Relaxed structures from a DFT study of Ag at the coincidence interface of Cu(111) with Ti(0001)

They can include metastable forms and reference structures, such as a clean host or a free molecule. Learned potentials proposed many of the starting structures, and made any amorphous part.

A periodic cell (AgCu83Ti36), relaxed in r2SCAN with the first 21 atoms held:
120
Lattice="7.5846 4.379 0 -7.5846 4.379 0 0 0 23.9018" pbc="T T T"
Ti -0.795 1.485 19.975
Ti -3.324 2.944 19.976
Ti 1.733 2.944 19.976
Ti -5.852 4.404 19.991
Ti -0.795 4.404 19.991
Ti 4.261 4.404 19.991
Ti -3.324 5.864 19.975
Ti 1.733 5.864 19.975
Ti -0.795 7.323 19.976
Cu -2.06 2.221 22.222
Cu 0.474 2.211 22.222
Cu 2.997 2.221 22.222
Cu -3.33 4.401 22.222
Cu 1.727 4.401 22.222
Cu 6.783 4.401 22.222
Cu -2.054 6.59 22.222
Cu 0.469 6.6 22.222
Cu 3.002 6.59 22.222
Cu -5.852 4.404 22.43
Cu -0.795 4.404 22.43
Cu 4.261 4.404 22.43
Cu -0.792 1.484 0.439
Cu -3.321 5.864 0.44
Cu 1.736 5.863 0.44
Cu 1.737 1.504 0.48
Cu -4.568 3.664 0.481
Cu -2.074 3.665 0.482
Cu 0.489 3.663 0.48
Cu 2.983 3.665 0.482
Cu 5.545 3.664 0.48
Cu -0.792 5.883 0.481
Cu 4.265 5.883 0.481
Cu 0.455 8.043 0.482
Cu 0.472 0.754 2.523
Cu -3.319 2.944 2.545
Cu -0.79 2.94 2.523
Cu 1.739 2.942 2.544
Cu 4.266 2.941 2.526
Cu -4.581 5.134 2.526
Cu -2.057 5.134 2.527
Cu 0.476 5.132 2.524
Cu 3.001 5.134 2.526
Cu 5.532 5.134 2.524
Cu -0.791 7.321 2.545
Cu 1.738 7.319 2.525
Cu -2.049 2.212 4.589
Cu 0.476 2.212 4.588
Cu 3.008 2.212 4.593
Cu -5.844 4.402 4.585
Cu -3.316 4.407 4.593
Cu -0.787 4.401 4.584
Cu 1.743 4.404 4.589
Cu 4.272 4.404 4.586
Cu 6.798 4.404 4.588
Cu -2.054 6.591 4.595
Cu 0.479 6.587 4.59
Cu 3.003 6.592 4.593
Cu 1.743 1.482 6.646
Cu -2.05 3.674 6.643
Cu 0.485 3.674 6.642
Cu 3.018 3.673 6.643
Cu -0.789 5.857 6.648
Cu 4.273 5.864 6.649
Cu 0.481 8.039 6.638
Cu -0.784 1.484 6.651
Cu -4.578 3.678 6.65
Cu 5.543 3.678 6.65
Cu -3.314 5.864 6.666
Cu 1.745 5.859 6.657
Cu 0.476 0.704 8.681
Cu -3.319 2.95 8.702
Cu -0.777 2.956 8.692
Cu 1.77 2.955 8.687
Cu 4.304 2.955 8.719
Cu -4.597 5.149 8.729
Cu -2.053 5.111 8.722
Cu 0.462 5.137 8.713
Cu 3.017 5.12 8.71
Cu 5.529 5.149 8.723
Cu -0.783 7.31 8.707
Cu 1.763 7.319 8.712
Cu -2.051 2.318 10.781
Cu 3.135 2.31 10.816
Cu 6.663 4.34 10.806
Cu -3.394 4.41 10.792
Cu 1.678 4.464 10.775
Cu -1.981 6.495 10.803
Cu 3.067 6.515 10.797
Cu 0.523 6.667 10.79
Ag 0.552 2.107 10.869
Cu -5.788 4.314 10.889
Cu -0.785 4.418 10.896
Cu 4.269 4.422 10.876
Ti -5.016 2.957 13.11
Ti 5.084 2.979 13.096
Ti -7.485 4.387 13.11
Ti -2.438 4.408 13.099
Ti 2.624 4.376 13.089
Ti -5.026 5.81 13.109
Ti 0.016 5.834 13.095
Ti 5.097 5.814 13.087
Ti -0.002 3.031 13.212
Ti -0.804 1.462 15.338
Ti -3.3 2.94 15.317
Ti 1.754 2.936 15.341
Ti 1.72 5.84 15.313
Ti -3.331 5.863 15.325
Ti -0.793 7.325 15.328
Ti -5.85 4.398 15.369
Ti -0.817 4.442 15.402
Ti 4.255 4.415 15.36
Ti -5.008 2.945 17.745
Ti 5.102 2.951 17.742
Ti -2.482 1.475 17.751
Ti 0.044 2.953 17.756
Ti -7.523 4.403 17.754
Ti -2.476 4.404 17.754
Ti 2.587 4.401 17.75
Ti -5.013 5.852 17.755
Ti 0.048 5.861 17.754

A periodic cell (AgCu83Ti36), relaxed in r2SCAN with the first 21 atoms held:
120
Lattice="7.5846 4.379 0 -7.5846 4.379 0 0 0 23.9018" pbc="T T T"
Ti -0.795 1.485 19.975
Ti -3.324 2.944 19.976
Ti 1.733 2.944 19.976
Ti -5.852 4.404 19.991
Ti -0.795 4.404 19.991
Ti 4.261 4.404 19.991
Ti -3.324 5.864 19.975
Ti 1.733 5.864 19.975
Ti -0.795 7.323 19.976
Cu -2.06 2.221 22.222
Cu 0.474 2.211 22.222
Cu 2.997 2.221 22.222
Cu -3.33 4.401 22.222
Cu 1.727 4.401 22.222
Cu 6.783 4.401 22.222
Cu -2.054 6.59 22.222
Cu 0.469 6.6 22.222
Cu 3.002 6.59 22.222
Cu -5.852 4.404 22.43
Cu -0.795 4.404 22.43
Cu 4.261 4.404 22.43
Cu -0.787 1.491 0.438
Cu -3.316 5.871 0.44
Cu 1.742 5.871 0.44
Cu 1.741 1.51 0.479
Cu -4.564 3.671 0.481
Cu -2.069 3.671 0.48
Cu 0.494 3.671 0.478
Cu 2.988 3.672 0.483
Cu 5.55 3.67 0.481
Cu -0.787 5.889 0.478
Cu 4.271 5.89 0.478
Cu 0.459 8.049 0.483
Cu 0.48 0.766 2.523
Cu -3.309 2.956 2.542
Cu -0.781 2.953 2.521
Cu 1.747 2.956 2.542
Cu 4.275 2.953 2.529
Cu -4.575 5.148 2.526
Cu -2.049 5.146 2.523
Cu 0.486 5.146 2.522
Cu 3.013 5.149 2.525
Cu 5.542 5.145 2.523
Cu -0.781 7.33 2.545
Cu 1.747 7.332 2.529
Cu -2.036 2.229 4.585
Cu 0.49 2.23 4.584
Cu 3.017 2.233 4.596
Cu -5.833 4.422 4.592
Cu -3.309 4.428 4.584
Cu -0.773 4.422 4.579
Cu 1.765 4.429 4.581
Cu 4.289 4.423 4.59
Cu 6.812 4.413 4.584
Cu -2.041 6.605 4.594
Cu 0.494 6.604 4.595
Cu 3.021 6.614 4.595
Cu -0.765 1.477 6.625
Cu -2.052 3.708 6.617
Cu 0.53 3.715 6.613
Cu 3.038 3.701 6.65
Cu 1.753 1.51 6.66
Cu -4.563 3.705 6.654
Cu 5.558 3.688 6.651
Cu -3.305 5.892 6.66
Cu -0.769 5.879 6.656
Cu 1.773 5.892 6.659
Cu 4.294 5.89 6.657
Cu 0.501 8.063 6.654
Cu 0.533 0.716 8.737
Cu -3.332 2.968 8.73
Cu 1.836 2.965 8.728
Cu 4.317 2.979 8.732
Cu 3.028 5.142 8.727
Cu 5.513 5.132 8.729
Cu -4.565 5.17 8.731
Cu -2.056 5.192 8.723
Cu 0.513 5.23 8.727
Cu -0.758 7.354 8.723
Cu 1.789 7.353 8.735
Ag -0.733 2.976 8.762
Cu 3.117 2.329 10.835
Cu -3.371 4.439 10.796
Cu 1.663 4.428 10.786
Cu 6.729 4.451 10.791
Cu 3.092 6.524 10.814
Cu -1.947 6.555 10.808
Cu 0.56 6.718 10.838
Cu 0.628 2.123 10.879
Cu -1.985 2.335 10.921
Cu -5.786 4.405 10.893
Cu 4.302 4.431 10.9
Cu -0.757 4.462 10.955
Ti -5.029 2.972 13.105
Ti -0.001 2.976 13.122
Ti 5.073 2.967 13.104
Ti -7.493 4.396 13.093
Ti -2.445 4.387 13.111
Ti 2.609 4.378 13.092
Ti -5.046 5.822 13.11
Ti 0.022 5.83 13.126
Ti 5.062 5.801 13.149
Ti -0.792 1.473 15.334
Ti -3.33 2.948 15.34
Ti 1.72 2.945 15.33
Ti -3.327 5.855 15.327
Ti 1.742 5.853 15.323
Ti -0.808 7.333 15.328
Ti -5.865 4.39 15.367
Ti -0.81 4.401 15.379
Ti 4.238 4.381 15.378
Ti -5.015 5.85 17.746
Ti 0.045 5.853 17.749
Ti -2.487 1.469 17.751
Ti -5.013 2.947 17.751
Ti 0.041 2.948 17.753
Ti 5.1 2.945 17.751
Ti -7.527 4.399 17.752
Ti -2.472 4.4 17.754
Ti 2.582 4.398 17.752

A periodic cell (AgCu83Ti36), relaxed in r2SCAN with the first 21 atoms held:
120
Lattice="7.5846 4.379 0 -7.5846 4.379 0 0 0 23.9018" pbc="T T T"
Ti -0.795 1.485 19.975
Ti -3.324 2.944 19.976
Ti 1.733 2.944 19.976
Ti -5.852 4.404 19.991
Ti -0.795 4.404 19.991
Ti 4.261 4.404 19.991
Ti -3.324 5.864 19.975
Ti 1.733 5.864 19.975
Ti -0.795 7.323 19.976
Cu -2.06 2.221 22.222
Cu 0.474 2.211 22.222
Cu 2.997 2.221 22.222
Cu -3.33 4.401 22.222
Cu 1.727 4.401 22.222
Cu 6.783 4.401 22.222
Cu -2.054 6.59 22.222
Cu 0.469 6.6 22.222
Cu 3.002 6.59 22.222
Cu -5.852 4.404 22.43
Cu -0.795 4.404 22.43
Cu 4.261 4.404 22.43
Cu -0.794 1.487 0.439
Cu -3.321 5.866 0.439
Cu 1.735 5.865 0.439
Cu 1.735 1.506 0.479
Cu -4.569 3.666 0.479
Cu -2.075 3.667 0.481
Cu 0.487 3.666 0.48
Cu 2.982 3.666 0.481
Cu 5.544 3.666 0.48
Cu -0.793 5.885 0.48
Cu 4.263 5.885 0.48
Cu 0.453 8.045 0.48
Cu 0.468 0.759 2.522
Cu -3.321 2.947 2.542
Cu -0.794 2.944 2.524
Cu 1.735 2.946 2.542
Cu 4.264 2.945 2.525
Cu -4.583 5.138 2.522
Cu -2.058 5.139 2.524
Cu 0.473 5.136 2.524
Cu 2.998 5.137 2.525
Cu 5.528 5.137 2.525
Cu -0.792 7.326 2.542
Cu 1.736 7.322 2.522
Cu -2.057 2.219 4.59
Cu 0.469 2.217 4.585
Cu 3.005 2.218 4.588
Cu -5.847 4.408 4.578
Cu -3.318 4.413 4.585
Cu -0.79 4.408 4.586
Cu 1.739 4.407 4.589
Cu 4.266 4.408 4.59
Cu 6.793 4.411 4.587
Cu -2.053 6.6 4.589
Cu 0.477 6.595 4.586
Cu 3 6.596 4.587
Cu -0.798 1.495 6.647
Cu 1.737 1.491 6.636
Cu -4.577 3.682 6.636
Cu -2.055 3.681 6.646
Cu 0.478 3.676 6.645
Cu -3.308 5.878 6.646
Cu -0.785 5.871 6.646
Cu 1.742 5.86 6.646
Cu 0.477 8.056 6.636
Cu 3.008 3.675 6.653
Cu 5.536 3.686 6.653
Cu 4.262 5.869 6.654
Cu 0.453 0.759 8.675
Cu 1.748 2.943 8.713
Cu -3.323 2.95 8.713
Cu -0.784 2.964 8.704
Cu 4.292 2.961 8.725
Cu -2.041 5.132 8.703
Cu 0.464 5.136 8.703
Cu 3.002 5.117 8.724
Cu -4.57 5.162 8.676
Cu 5.514 5.156 8.725
Cu -0.782 7.338 8.713
Cu 1.756 7.311 8.676
Cu 0.482 2.206 10.763
Cu -2.006 2.311 10.8
Cu 3.071 2.341 10.828
Cu -3.328 4.425 10.763
Cu 1.646 4.408 10.795
Cu 6.666 4.412 10.823
Cu -1.991 6.521 10.795
Cu 3.081 6.487 10.822
Cu 0.494 6.609 10.768
Ag -5.843 4.409 10.889
Cu -0.785 4.41 10.882
Cu 4.272 4.411 10.882
Ti -2.5 1.447 13.097
Ti -5.012 2.948 13.149
Ti 0.029 2.977 13.099
Ti 5.083 2.977 13.094
Ti -2.437 4.396 13.102
Ti 2.619 4.399 13.097
Ti 0.026 5.827 13.101
Ti -7.527 4.396 13.153
Ti -5.013 5.855 13.152
Ti -0.801 1.496 15.335
Ti -3.314 2.942 15.34
Ti 1.723 2.952 15.34
Ti -3.312 5.863 15.336
Ti 1.724 5.854 15.335
Ti -0.806 7.309 15.339
Ti -5.85 4.401 15.372
Ti -0.795 4.402 15.364
Ti 4.262 4.402 15.356
Ti -2.484 1.472 17.75
Ti 0.044 2.953 17.75
Ti -2.465 4.402 17.749
Ti 2.591 4.402 17.75
Ti 0.045 5.85 17.749
Ti -5.011 2.951 17.755
Ti 5.101 2.952 17.75
Ti -7.523 4.402 17.754
Ti -5.013 5.851 17.754

A periodic cell (AgCu83Ti36), relaxed in r2SCAN with the first 21 atoms held:
120
Lattice="7.5846 4.379 0 -7.5846 4.379 0 0 0 23.9018" pbc="T T T"
Ti -0.795 1.485 19.975
Ti -3.324 2.944 19.976
Ti 1.733 2.944 19.976
Ti -5.852 4.404 19.991
Ti -0.795 4.404 19.991
Ti 4.261 4.404 19.991
Ti -3.324 5.864 19.975
Ti 1.733 5.864 19.975
Ti -0.795 7.323 19.976
Cu -2.06 2.221 22.222
Cu 0.474 2.211 22.222
Cu 2.997 2.221 22.222
Cu -3.33 4.401 22.222
Cu 1.727 4.401 22.222
Cu 6.783 4.401 22.222
Cu -2.054 6.59 22.222
Cu 0.469 6.6 22.222
Cu 3.002 6.59 22.222
Cu -5.852 4.404 22.43
Cu -0.795 4.404 22.43
Cu 4.261 4.404 22.43
Cu -0.793 1.487 0.439
Cu -3.322 5.866 0.439
Cu 1.735 5.865 0.439
Cu 1.735 1.506 0.478
Cu -4.569 3.665 0.481
Cu -2.075 3.668 0.482
Cu 0.488 3.666 0.479
Cu 2.982 3.667 0.479
Cu 5.545 3.666 0.481
Cu -0.794 5.886 0.481
Cu 4.264 5.886 0.481
Cu 0.453 8.045 0.482
Cu 0.47 0.758 2.523
Cu -3.321 2.947 2.548
Cu -0.793 2.946 2.522
Cu 1.736 2.947 2.54
Cu 4.265 2.946 2.522
Cu -4.584 5.137 2.523
Cu -2.062 5.141 2.526
Cu 0.472 5.138 2.523
Cu 2.999 5.138 2.522
Cu 5.533 5.14 2.526
Cu -0.792 7.326 2.55
Cu 1.736 7.319 2.526
Cu -2.048 2.222 4.595
Cu 0.471 2.218 4.583
Cu 3.006 2.217 4.584
Cu -5.847 4.398 4.578
Cu -3.323 4.414 4.594
Cu -0.798 4.415 4.578
Cu 1.739 4.413 4.583
Cu 4.276 4.414 4.578
Cu 6.8 4.413 4.597
Cu -2.06 6.601 4.596
Cu 0.475 6.592 4.597
Cu 3.001 6.592 4.594
Cu 1.738 1.46 6.614
Cu -4.578 3.672 6.649
Cu -2.059 3.686 6.649
Cu 0.452 3.699 6.614
Cu 3.034 3.695 6.613
Cu 4.277 5.875 6.649
Cu -0.78 1.496 6.67
Cu 5.544 3.689 6.654
Cu -3.322 5.877 6.669
Cu -0.799 5.874 6.654
Cu 1.74 5.863 6.67
Cu 0.479 8.048 6.654
Cu 0.449 0.699 8.742
Cu -3.313 2.952 8.72
Cu -0.826 2.961 8.727
Cu 4.341 2.96 8.743
Cu -4.566 5.102 8.725
Cu -2.055 5.123 8.728
Cu 0.437 5.199 8.743
Cu 3.034 5.173 8.726
Cu 5.52 5.155 8.729
Cu -0.785 7.331 8.724
Cu 1.761 7.337 8.73
Ag 1.744 2.952 8.751
Cu -2.009 2.31 10.816
Cu -3.404 4.408 10.809
Cu 6.673 4.403 10.815
Cu -1.968 6.5 10.815
Cu 3.067 6.529 10.809
Cu 0.532 6.722 10.821
Cu 0.507 2.099 10.886
Cu 3.105 2.306 10.891
Cu -5.824 4.419 10.889
Cu -0.785 4.395 10.889
Cu 4.258 4.422 10.89
Cu 1.626 4.462 10.884
Ti -2.496 1.444 13.104
Ti -5.035 2.973 13.101
Ti 0.029 2.998 13.13
Ti 5.083 2.979 13.097
Ti -7.492 4.399 13.1
Ti -2.438 4.405 13.104
Ti 2.635 4.385 13.134
Ti -5.049 5.817 13.133
Ti 0.026 5.824 13.1
Ti -0.792 1.484 15.326
Ti -3.327 2.942 15.32
Ti 1.729 2.942 15.349
Ti -3.325 5.87 15.326
Ti 1.728 5.861 15.326
Ti -0.799 7.321 15.324
Ti -5.856 4.392 15.376
Ti -0.802 4.41 15.376
Ti 4.272 4.403 15.376
Ti 5.103 2.948 17.75
Ti -7.526 4.402 17.749
Ti 0.047 5.854 17.749
Ti -2.481 1.476 17.75
Ti -5.009 2.947 17.751
Ti 0.044 2.951 17.754
Ti -2.471 4.402 17.75
Ti 2.59 4.402 17.753
Ti -5.012 5.851 17.753

A periodic cell (AgCu84Ti36), relaxed in r2SCAN with the first 21 atoms held:
121
Lattice="7.5846 4.379 0 -7.5846 4.379 0 0 0 23.9018" pbc="T T T"
Ti -0.795 1.485 19.975
Ti -3.324 2.944 19.976
Ti 1.733 2.944 19.976
Ti -5.852 4.404 19.991
Ti -0.795 4.404 19.991
Ti 4.261 4.404 19.991
Ti -3.324 5.864 19.975
Ti 1.733 5.864 19.975
Ti -0.795 7.323 19.976
Cu -2.06 2.221 22.222
Cu 0.474 2.211 22.222
Cu 2.997 2.221 22.222
Cu -3.33 4.401 22.222
Cu 1.727 4.401 22.222
Cu 6.783 4.401 22.222
Cu -2.054 6.59 22.222
Cu 0.469 6.6 22.222
Cu 3.002 6.59 22.222
Cu -5.852 4.404 22.43
Cu -0.795 4.404 22.43
Cu 4.261 4.404 22.43
Cu -0.786 1.487 0.43
Cu -3.315 5.867 0.426
Cu 1.741 5.868 0.426
Cu 1.742 1.507 0.47
Cu -4.56 3.667 0.468
Cu -2.068 3.666 0.471
Cu 0.493 3.667 0.47
Cu 2.985 3.667 0.471
Cu 5.551 3.668 0.467
Cu -0.786 5.888 0.467
Cu 4.27 5.886 0.47
Cu 0.46 8.048 0.471
Cu 0.482 0.762 2.51
Cu -3.307 2.945 2.526
Cu -0.782 2.943 2.511
Cu 1.741 2.948 2.527
Cu 4.273 2.947 2.499
Cu -4.57 5.139 2.502
Cu -2.046 5.139 2.5
Cu 0.483 5.142 2.501
Cu 3.004 5.139 2.502
Cu 5.541 5.139 2.508
Cu -0.78 7.333 2.52
Cu 1.751 7.327 2.502
Cu 4.273 4.412 4.549
Cu -2.037 6.603 4.544
Cu -2.036 2.212 4.578
Cu 0.482 2.22 4.582
Cu 3.015 2.223 4.555
Cu -5.825 4.414 4.556
Cu -3.299 4.409 4.554
Cu -0.775 4.408 4.553
Cu 1.74 4.415 4.561
Cu 6.813 4.42 4.569
Cu 0.497 6.608 4.552
Cu 3.018 6.594 4.561
Cu 1.76 1.493 6.615
Cu -4.553 3.667 6.598
Cu -2.02 3.676 6.609
Cu 0.487 3.686 6.636
Cu 2.999 3.698 6.595
Cu 5.538 3.702 6.582
Cu -3.29 5.877 6.579
Cu -0.746 5.876 6.575
Cu 1.759 5.875 6.619
Cu 4.289 5.865 6.629
Cu 0.511 8.075 6.609
Cu -0.768 1.494 6.672
Cu 4.236 2.982 8.584
Cu -4.532 5.095 8.597
Cu -1.967 5.174 8.582
Cu -0.82 7.354 8.56
Cu 0.509 0.725 8.72
Cu 1.767 2.923 8.667
Cu -3.252 2.963 8.655
Cu -0.715 2.973 8.743
Cu 0.541 5.148 8.714
Cu 3.022 5.177 8.697
Cu 5.532 5.167 8.744
Cu 1.767 7.309 8.683
Cu -3.002 4.477 10.621
Cu -2.269 6.742 10.624
Cu 2.971 1.952 10.663
Cu -5.225 4.012 10.836
Cu 3.667 4.156 10.831
Cu -3.571 2.139 10.946
Cu -0.668 5.002 10.857
Cu 1.824 5.784 10.899
Ag 0.093 7.479 10.907
Cu 1.191 3.561 10.953
Cu 0.623 1.302 11.074
Cu -1.31 2.755 11.065
Cu 5.905 4.788 11.105
Ti 2.54 1.467 13.092
Ti -5.04 2.92 13.137
Ti 5.106 2.958 13.077
Ti -2.48 4.372 13.078
Ti 2.578 4.398 13.136
Ti -2.491 1.5 13.232
Ti 0.042 2.929 13.21
Ti 0.06 5.814 13.173
Ti 0.009 0.062 13.258
Ti -3.327 5.866 15.317
Ti 1.736 2.932 15.372
Ti -3.354 2.973 15.378
Ti -5.845 4.411 15.377
Ti -0.836 4.388 15.381
Ti 4.272 4.37 15.371
Ti 1.74 5.852 15.377
Ti -0.821 7.296 15.373
Ti -0.809 1.498 15.456
Ti -5.016 5.842 17.749
Ti -2.509 1.471 17.768
Ti -5.024 2.959 17.767
Ti 0.046 2.969 17.773
Ti 5.095 2.954 17.753
Ti -7.518 4.39 17.771
Ti -2.467 4.404 17.75
Ti 2.599 4.397 17.763
Ti 0.036 5.841 17.765

A slab (AgCu84Ti36, net moment 8.3 μB), relaxed in r2SCAN with the first 21 atoms held:
121
Lattice="7.5846 4.379 0 -7.5846 4.379 0 0 0 34.55" pbc="T T F"
Ti -0.796 1.485 13.37
Ti -3.325 2.944 13.371
Ti 1.732 2.944 13.371
Ti -5.853 4.404 13.387
Ti -0.796 4.404 13.387
Ti 4.26 4.404 13.387
Ti -3.324 5.863 13.37
Ti 1.732 5.863 13.37
Ti -0.796 7.323 13.371
Cu -2.06 2.221 15.617
Cu 0.474 2.211 15.617
Cu 2.997 2.221 15.617
Cu -3.33 4.401 15.617
Cu 1.726 4.401 15.617
Cu 6.783 4.401 15.617
Cu -2.054 6.59 15.617
Cu 0.468 6.6 15.617
Cu 3.002 6.59 15.617
Cu -5.853 4.404 15.825
Cu -0.796 4.404 15.825
Cu 4.26 4.404 15.825
Ag 0.896 4.427 4.381
Ti -5.017 2.929 6.449
Ti 0.024 0.027 6.502
Ti -2.471 1.474 6.5
Ti 2.569 1.502 6.459
Ti 0.035 2.922 6.516
Ti 5.114 2.96 6.494
Ti -2.471 4.406 6.459
Ti 2.601 4.406 6.527
Ti 0.032 5.894 6.529
Ti -0.801 1.48 8.722
Ti -3.332 2.949 8.669
Ti 1.731 2.939 8.703
Ti -5.847 4.401 8.665
Ti -0.803 4.402 8.699
Ti 4.277 4.403 8.718
Ti -3.325 5.865 8.67
Ti 1.737 5.875 8.704
Ti -0.808 7.338 8.726
Ti -2.493 1.471 11.146
Ti -5.017 2.96 11.139
Ti 0.041 2.963 11.149
Ti 5.092 2.956 11.147
Ti -7.515 4.403 11.147
Ti -2.463 4.402 11.14
Ti 2.591 4.402 11.149
Ti -5.018 5.846 11.14
Ti 0.039 5.844 11.149
Cu -0.792 1.486 17.743
Cu -3.32 5.865 17.743
Cu 1.736 5.865 17.743
Cu 1.736 1.505 17.784
Cu -4.569 3.666 17.784
Cu -2.073 3.666 17.786
Cu 0.488 3.666 17.784
Cu 2.983 3.666 17.786
Cu 5.544 3.666 17.784
Cu -0.792 5.885 17.784
Cu 4.264 5.885 17.784
Cu 0.455 8.045 17.786
Cu 0.47 0.758 19.836
Cu -0.792 2.943 19.836
Cu 4.265 2.943 19.835
Cu -4.582 5.137 19.835
Cu -2.058 5.137 19.836
Cu 0.474 5.137 19.835
Cu 2.998 5.137 19.836
Cu 5.53 5.137 19.835
Cu 1.736 7.322 19.835
Cu -3.321 2.946 19.853
Cu 1.736 2.946 19.853
Cu -0.792 7.325 19.853
Cu -2.056 2.215 21.907
Cu 0.47 2.215 21.906
Cu 3.001 2.215 21.907
Cu -5.849 4.405 21.902
Cu -3.321 4.407 21.907
Cu -0.793 4.405 21.902
Cu 1.735 4.407 21.907
Cu 4.264 4.405 21.902
Cu 6.792 4.407 21.907
Cu -2.058 6.594 21.906
Cu 0.473 6.594 21.907
Cu 2.998 6.594 21.906
Cu -0.79 1.488 23.972
Cu 1.738 1.488 23.97
Cu -4.582 3.677 23.971
Cu -2.054 3.677 23.971
Cu 0.474 3.678 23.971
Cu 3.003 3.677 23.971
Cu 5.53 3.677 23.971
Cu -3.318 5.867 23.972
Cu -0.79 5.866 23.97
Cu 1.739 5.867 23.972
Cu 4.266 5.866 23.97
Cu 0.474 8.056 23.971
Cu 0.477 0.759 26.03
Cu -3.315 2.949 26.03
Cu -0.787 2.949 26.03
Cu 1.741 2.949 26.03
Cu 4.269 2.949 26.03
Cu -4.579 5.139 26.03
Cu -2.051 5.138 26.03
Cu 0.477 5.139 26.03
Cu 3.006 5.138 26.03
Cu 5.534 5.139 26.03
Cu -0.787 7.328 26.03
Cu 1.741 7.328 26.03
Cu -2.051 2.219 28.072
Cu 0.477 2.219 28.072
Cu 3.005 2.219 28.072
Cu -5.844 4.409 28.072
Cu -3.315 4.409 28.072
Cu -0.787 4.409 28.072
Cu 1.741 4.409 28.072
Cu 4.269 4.409 28.072
Cu 6.797 4.409 28.072
Cu -2.051 6.598 28.072
Cu 0.477 6.598 28.072
Cu 3.005 6.598 28.072

A slab (AgCu84Ti36, net moment 8.3 μB), relaxed in r2SCAN with the first 21 atoms held:
121
Lattice="7.5846 4.379 0 -7.5846 4.379 0 0 0 34.55" pbc="T T F"
Ti -0.796 1.485 13.37
Ti -3.325 2.944 13.371
Ti 1.732 2.944 13.371
Ti -5.853 4.404 13.387
Ti -0.796 4.404 13.387
Ti 4.26 4.404 13.387
Ti -3.324 5.863 13.37
Ti 1.732 5.863 13.37
Ti -0.796 7.323 13.371
Cu -2.06 2.221 15.617
Cu 0.474 2.211 15.617
Cu 2.997 2.221 15.617
Cu -3.33 4.401 15.617
Cu 1.726 4.401 15.617
Cu 6.783 4.401 15.617
Cu -2.054 6.59 15.617
Cu 0.468 6.6 15.617
Cu 3.002 6.59 15.617
Cu -5.853 4.404 15.825
Cu -0.796 4.404 15.825
Cu 4.26 4.404 15.825
Ag 0.922 1.405 4.382
Ti -5.019 2.96 6.433
Ti -2.468 1.487 6.464
Ti 0.04 2.956 6.495
Ti -7.558 4.373 6.542
Ti -2.477 4.418 6.509
Ti 2.566 4.394 6.471
Ti -4.976 5.866 6.535
Ti 0.031 5.867 6.504
Ti -2.469 7.301 6.485
Ti -0.8 1.498 8.704
Ti -3.342 2.937 8.669
Ti 1.723 2.949 8.704
Ti -5.84 4.388 8.7
Ti -0.791 4.4 8.71
Ti 4.269 4.395 8.667
Ti -3.304 5.872 8.728
Ti 1.742 5.879 8.67
Ti -0.815 7.303 8.729
Ti -2.492 1.468 11.141
Ti -5.018 2.96 11.139
Ti 0.041 2.956 11.148
Ti 5.092 2.964 11.148
Ti -7.517 4.405 11.149
Ti -2.463 4.397 11.145
Ti 2.594 4.403 11.141
Ti -5.023 5.846 11.15
Ti 0.042 5.844 11.146
Cu -0.792 1.486 17.743
Cu -3.32 5.865 17.743
Cu 1.736 5.865 17.743
Cu 1.736 1.506 17.784
Cu -4.569 3.666 17.784
Cu -2.073 3.667 17.786
Cu 0.488 3.666 17.784
Cu 2.983 3.666 17.786
Cu 5.544 3.666 17.784
Cu -0.792 5.885 17.785
Cu 4.264 5.884 17.784
Cu 0.455 8.045 17.786
Cu 0.47 0.758 19.836
Cu -0.792 2.943 19.836
Cu 4.264 2.943 19.835
Cu -4.583 5.137 19.835
Cu -2.058 5.137 19.836
Cu 0.474 5.137 19.835
Cu 2.998 5.137 19.836
Cu 5.53 5.137 19.835
Cu 1.736 7.322 19.835
Cu -3.321 2.947 19.853
Cu 1.736 2.946 19.853
Cu -0.793 7.325 19.853
Cu -2.056 2.215 21.907
Cu 0.47 2.215 21.906
Cu 3.001 2.215 21.907
Cu -5.849 4.405 21.902
Cu -3.321 4.407 21.907
Cu -0.793 4.405 21.902
Cu 1.735 4.407 21.907
Cu 4.263 4.405 21.902
Cu 6.792 4.407 21.907
Cu -2.058 6.594 21.906
Cu 0.472 6.594 21.907
Cu 2.998 6.594 21.906
Cu -0.79 1.488 23.973
Cu 1.738 1.488 23.97
Cu -4.583 3.678 23.971
Cu -2.054 3.677 23.971
Cu 0.474 3.678 23.971
Cu 3.002 3.677 23.971
Cu 5.53 3.678 23.971
Cu -3.318 5.867 23.973
Cu -0.79 5.867 23.971
Cu 1.738 5.867 23.973
Cu 4.266 5.867 23.971
Cu 0.474 8.056 23.971
Cu 0.477 0.76 26.03
Cu -3.316 2.949 26.03
Cu -0.787 2.949 26.03
Cu 1.741 2.949 26.03
Cu 4.269 2.949 26.03
Cu -4.579 5.139 26.03
Cu -2.051 5.139 26.03
Cu 0.477 5.139 26.03
Cu 3.005 5.139 26.03
Cu 5.533 5.139 26.03
Cu -0.787 7.328 26.03
Cu 1.741 7.328 26.03
Cu -2.052 2.219 28.072
Cu 0.477 2.219 28.072
Cu 3.005 2.219 28.072
Cu -5.844 4.409 28.072
Cu -3.316 4.409 28.072
Cu -0.787 4.409 28.072
Cu 1.741 4.409 28.072
Cu 4.269 4.409 28.072
Cu 6.797 4.409 28.072
Cu -2.052 6.598 28.072
Cu 0.477 6.598 28.072
Cu 3.005 6.598 28.072
